Relaxed point defects in MgGeSb2 (I-42d)

Each is one defect in a periodic cell, named by the atoms that it adds and removes. Nearby atoms may have rearranged, and its site needn't be the most stable one. Unless it was free, the lattice is the bulk crystal's, which may come from another functional.

Na in place of one Mg atom (Ge12Mg11NaSb24, charge -1), loosely relaxed in r2SCAN+rVV10:
48
Lattice="-9.6144 3.2048 -6.0446 -3.2048 9.6144 6.0446 3.2048 9.6144 -6.0446" pbc="T T T"
Mg -6.52 9.749 -9.131
Sb -4.805 11.361 -7.597
Sb -8.047 7.992 -7.534
Sb -7.972 14.319 -7.539
Mg -3.247 9.617 -6.05
Ge -6.483 6.465 -6.022
Ge -0.056 12.674 -6.039
Ge -6.376 12.814 -6.038
Mg -9.59 16.005 -5.992
Mg -3.014 15.896 -5.942
Mg -9.635 9.618 -5.839
Sb -7.982 4.661 -4.771
Sb 1.429 8.189 -4.643
Sb -4.996 8.061 -4.509
Sb -4.954 14.474 -4.505
Sb -7.915 17.687 -4.496
Sb -1.576 11.204 -4.441
Sb -7.913 11.328 -4.419
Ge -6.449 3.228 -3.119
Mg -9.573 6.369 -3.14
Ge -6.454 9.613 -2.956
Ge -0.019 9.64 -2.972
Ge -0.071 16.003 -2.993
Ge -6.413 16.099 -3.006
Mg -3.284 6.508 -2.92
Mg -3.247 12.891 -2.941
Mg -9.681 13.065 -2.93
Sb -10.489 10.467 -2.24
Sb -4.772 4.562 -1.531
Sb -7.837 7.902 -1.474
Sb -4.78 17.524 -1.478
Sb -1.571 8.142 -1.4
Sb -4.815 11.075 -1.448
Sb -1.622 14.584 -1.376
Sb -7.992 14.665 -1.44
Sb -1.45 1.665 -1.285
Na -12.409 12.147 -0.62
Ge -9.451 9.445 -0.005
Mg -6.424 12.846 0.022
Ge -3.199 9.635 0.073
Ge -3.261 16.053 0.109
Sb -1.884 4.745 1.512
Sb -8.107 11.194 1.516
Sb -4.706 8.077 1.61
Sb -1.839 11.356 1.587
Sb -4.795 14.496 1.6
Ge -3.338 12.91 3.131
Mg -6.368 9.735 3.161

Na in place of one Mg atom (Ge12Mg11NaSb24, charge +1), relaxed in r2SCAN+rVV10:
48
Lattice="-9.6144 3.2048 -6.0446 -3.2048 9.6144 6.0446 3.2048 9.6144 -6.0446" pbc="T T T"
Mg -6.436 15.718 -9.377
Mg -6.52 9.811 -9.035
Sb -8.015 7.918 -7.578
Sb -4.764 11.402 -7.547
Sb -8.012 14.379 -7.505
Ge -0.255 12.821 -6.077
Ge -6.338 12.907 -6.08
Ge -6.498 6.419 -6.022
Mg -9.618 9.608 -6.015
Mg -3.257 9.627 -5.984
Mg -3.265 16.122 -5.989
Mg -9.621 15.989 -5.862
Ge -6.368 19.194 -5.675
Sb -7.936 4.503 -4.882
Sb 1.525 8.22 -4.638
Sb -7.812 11.276 -4.615
Sb -4.992 7.978 -4.502
Sb -4.955 14.528 -4.482
Sb -1.589 11.244 -4.413
Sb -7.955 17.631 -4.3
Ge -6.433 3.246 -3.082
Mg -9.429 12.947 -3.065
Mg -3.17 6.443 -3.015
Ge -6.4 9.654 -3.046
Ge 0.034 9.681 -3.009
Ge 0.05 15.815 -3.025
Mg -3.247 12.914 -2.908
Ge -6.385 16.062 -2.872
Mg -3.077 19.22 -2.793
Sb -10.448 10.415 -2
Sb -8.349 8.286 -1.78
Sb -4.914 4.802 -1.56
Sb -1.557 8.168 -1.5
Sb -4.83 11.066 -1.433
Sb -7.993 14.607 -1.392
Sb -4.769 17.512 -1.371
Sb -1.577 14.559 -1.337
Sb -1.607 1.816 -1.25
Ge -3.17 9.596 0.038
Mg -6.426 12.81 0.057
Ge -3.174 16.072 0.151
Sb -1.797 4.669 1.377
Sb -4.674 14.409 1.544
Sb -4.612 8.012 1.614
Sb -7.987 11.203 1.711
Sb -1.815 11.195 1.669
Ge -3.306 12.836 3.135
Na -2.983 9.084 5.168

Na in place of one Mg atom (Ge12Mg11NaSb24, charge +3), relaxed in r2SCAN+rVV10:
48
Lattice="-9.6144 3.2048 -6.0446 -3.2048 9.6144 6.0446 3.2048 9.6144 -6.0446" pbc="T T T"
Mg -6.404 15.676 -9.347
Mg -6.545 9.789 -9.108
Ge -3.318 12.839 -9.111
Sb -8.006 7.89 -7.585
Sb -4.881 11.413 -7.536
Sb -8.03 14.45 -7.449
Ge -6.485 6.391 -5.984
Mg -9.59 9.589 -6.016
Mg -3.284 9.615 -5.999
Ge -6.392 12.943 -6.022
Ge -0.334 12.898 -5.997
Mg -3.297 16.104 -6.003
Mg -9.627 16.008 -5.75
Ge -6.291 19.116 -5.609
Sb -8.009 4.466 -4.98
Sb 1.633 8.471 -4.734
Sb -7.838 11.271 -4.582
Sb -5.028 7.996 -4.477
Sb -1.64 11.247 -4.403
Sb -4.928 14.496 -4.444
Sb -7.892 17.612 -4.208
Mg -3.139 6.47 -3.046
Ge -6.409 9.682 -3.012
Ge 0.06 9.75 -2.992
Mg -9.428 12.895 -2.982
Ge 0.114 15.759 -2.977
Mg -3.167 19.039 -3.001
Mg -3.259 12.904 -2.826
Ge -6.353 15.987 -2.802
Sb -10.435 10.389 -1.863
Sb -8.334 8.28 -1.788
Sb -4.943 4.832 -1.642
Sb -1.943 1.85 -1.474
Sb -1.497 8.156 -1.53
Sb -4.807 11.019 -1.384
Sb -1.54 14.545 -1.303
Sb -7.988 14.57 -1.334
Sb -4.776 17.504 -1.342
Ge -3.116 9.554 0.034
Mg -6.306 12.848 0.078
Ge -3.018 16.162 0.171
Sb -1.75 4.643 1.395
Sb -4.577 14.503 1.538
Sb -4.523 7.907 1.571
Sb -1.813 11.141 1.723
Sb -8.009 11.303 1.689
Ge -3.3 12.792 3.168
Na -3.077 9.243 4.682

Na in place of one Mg atom (Ge12Mg11NaSb24, charge +2, atomic moments summing to 0.5 μB), loosely relaxed in r2SCAN+rVV10:
48
Lattice="-9.6144 3.2048 -6.0446 -3.2048 9.6144 6.0446 3.2048 9.6144 -6.0446" pbc="T T T"
Mg -6.428 15.721 -9.351
Mg -6.497 9.796 -9.07
Sb -7.992 7.921 -7.574
Sb -4.802 11.409 -7.544
Sb -8.026 14.396 -7.498
Ge -6.366 12.919 -6.067
Ge -6.475 6.41 -6.015
Mg -9.605 9.611 -6.031
Mg -3.266 9.621 -5.995
Ge -0.266 12.863 -6.028
Mg -3.234 16.083 -5.991
Mg -9.626 15.995 -5.848
Ge -6.314 19.147 -5.646
Sb -7.971 4.522 -4.921
Sb 1.538 8.287 -4.663
Sb -7.815 11.269 -4.606
Sb -4.992 7.987 -4.496
Sb -4.942 14.513 -4.484
Sb -1.595 11.239 -4.423
Sb -7.923 17.613 -4.293
Ge -6.481 3.244 -3.085
Mg -3.157 6.455 -3.028
Ge -6.391 9.668 -3.037
Ge 0.027 9.692 -2.997
Mg -9.428 12.914 -3.037
Ge 0.079 15.807 -2.995
Mg -3.246 12.908 -2.901
Ge -6.373 16.031 -2.867
Mg -3.144 19.132 -2.902
Sb -10.437 10.415 -1.913
Sb -8.337 8.298 -1.784
Sb -4.906 4.79 -1.608
Sb -1.55 8.162 -1.503
Sb -1.762 1.839 -1.403
Sb -4.813 11.06 -1.427
Sb -7.988 14.595 -1.389
Sb -4.786 17.499 -1.365
Sb -1.57 14.548 -1.337
Ge -3.153 9.592 0.032
Mg -6.386 12.825 0.049
Ge -3.137 16.086 0.147
Sb -1.764 4.683 1.396
Sb -4.649 14.427 1.547
Sb -4.567 7.979 1.596
Sb -1.798 11.171 1.681
Sb -8.01 11.257 1.694
Ge -3.26 12.832 3.135
Na -3.055 9.113 4.994

Na in place of one Mg atom (Ge24Mg23NaSb48, atomic moments summing to 0.5 μB), relaxed in r2SCAN+rVV10:
96
Lattice="-9.6144 -9.6144 -6.0446 9.6144 -9.6144 -6.0446 6.4096 -6.4096 12.0893" pbc="T T T"
Sb 1.817 -17.578 -10.603
Mg 0.014 -16.066 -9.098
Sb 1.624 -20.699 -7.589
Sb 1.597 -14.294 -7.583
Sb -4.712 -14.365 -7.547
Mg 3.184 -16.046 -6.07
Ge -6.31 -12.884 -6.065
Mg -3.139 -16.086 -6.023
Ge 6.38 -12.865 -6.021
Ge 0.006 -12.831 -6.046
Mg 3.206 -9.613 -6.027
Sb 4.954 -20.786 -4.561
Sb 7.823 -11.222 -4.581
Sb 1.461 -17.633 -4.539
Sb 4.896 -14.459 -4.529
Sb -1.459 -14.425 -4.521
Sb -4.907 -11.239 -4.534
Sb 1.47 -11.229 -4.528
Sb -1.466 -8.025 -4.535
Sb 4.937 -8.002 -4.528
Mg 9.63 -12.781 -3.103
Ge -6.385 -9.607 -3.051
Mg 3.215 -19.212 -3.018
Ge 0.008 -16.026 -3.008
Ge 6.414 -16.013 -3.025
Mg -3.186 -12.823 -2.998
Mg 3.199 -12.823 -3
Ge 0.007 -9.618 -3.015
Ge 6.401 -9.637 -3.029
Mg -3.182 -6.395 -3.027
Mg 3.214 -6.415 -3.001
Sb 4.66 -23.76 -1.586
Sb 8.04 -14.528 -1.558
Sb -1.608 -17.477 -1.499
Sb 4.822 -17.48 -1.504
Sb 1.6 -14.562 -1.49
Sb -1.591 -11.074 -1.494
Sb 4.804 -11.081 -1.493
Sb 1.607 -8.154 -1.506
Sb 8.032 -8.184 -1.536
Sb -4.795 -8.132 -1.538
Sb -1.591 -4.677 -1.494
Ge 3.135 -22.355 0.013
Mg 6.411 -19.22 0.006
Ge -3.195 -16.004 0.023
Ge 3.214 -16.026 0.015
Ge 9.631 -15.999 -0.018
Mg -6.395 -12.805 -0.004
Mg 0.001 -12.817 0.023
Mg 6.432 -12.828 -0.013
Ge -3.192 -9.576 -0.014
Ge 3.202 -9.616 0.018
Ge 9.634 -9.64 -0.013
Mg 0.021 -6.407 0.011
Sb 4.684 -20.825 1.514
Sb 1.747 -17.622 1.539
Sb 8.163 -17.61 1.486
Sb -1.74 -14.409 1.548
Sb 4.689 -14.42 1.508
Sb 11.115 -14.417 1.521
Sb 1.743 -11.218 1.53
Sb 8.161 -11.227 1.504
Sb -1.724 -7.997 1.517
Sb 4.682 -8.025 1.523
Sb 1.783 -4.807 1.498
Ge 3.222 -19.236 3.042
Ge 9.611 -19.217 3.013
Mg 12.812 -16.088 3.032
Mg 6.417 -16.034 3.016
Ge -3.216 -12.771 3.026
Ge 3.233 -12.81 3.029
Ge 9.633 -12.814 3.035
Mg 0.004 -9.605 3.034
Mg 6.432 -9.623 3.029
Ge 3.223 -6.407 3.032
Mg 0.006 -16.018 3.057
Sb 4.82 -17.765 4.537
Sb 1.622 -14.262 4.537
Sb 8.028 -14.305 4.518
Sb 4.835 -11.357 4.54
Sb 11.159 -11.271 4.537
Sb 1.625 -7.874 4.542
Sb 4.814 -4.941 4.548
Sb 11.199 -17.781 4.56
Sb -1.593 -11.335 4.552
Na -3.2 -15.975 5.889
Mg 3.206 -16.026 6.04
Ge 6.422 -12.853 6.038
Mg 3.266 -9.579 6.047
Ge 0.06 -12.764 6.063
Mg 9.578 -9.578 6.096
Sb 7.876 -11.261 7.552
Sb 1.523 -11.154 7.559
Sb 4.999 -8.016 7.593
Ge 6.459 -9.648 9.089
Sb 8.116 -8.252 10.575
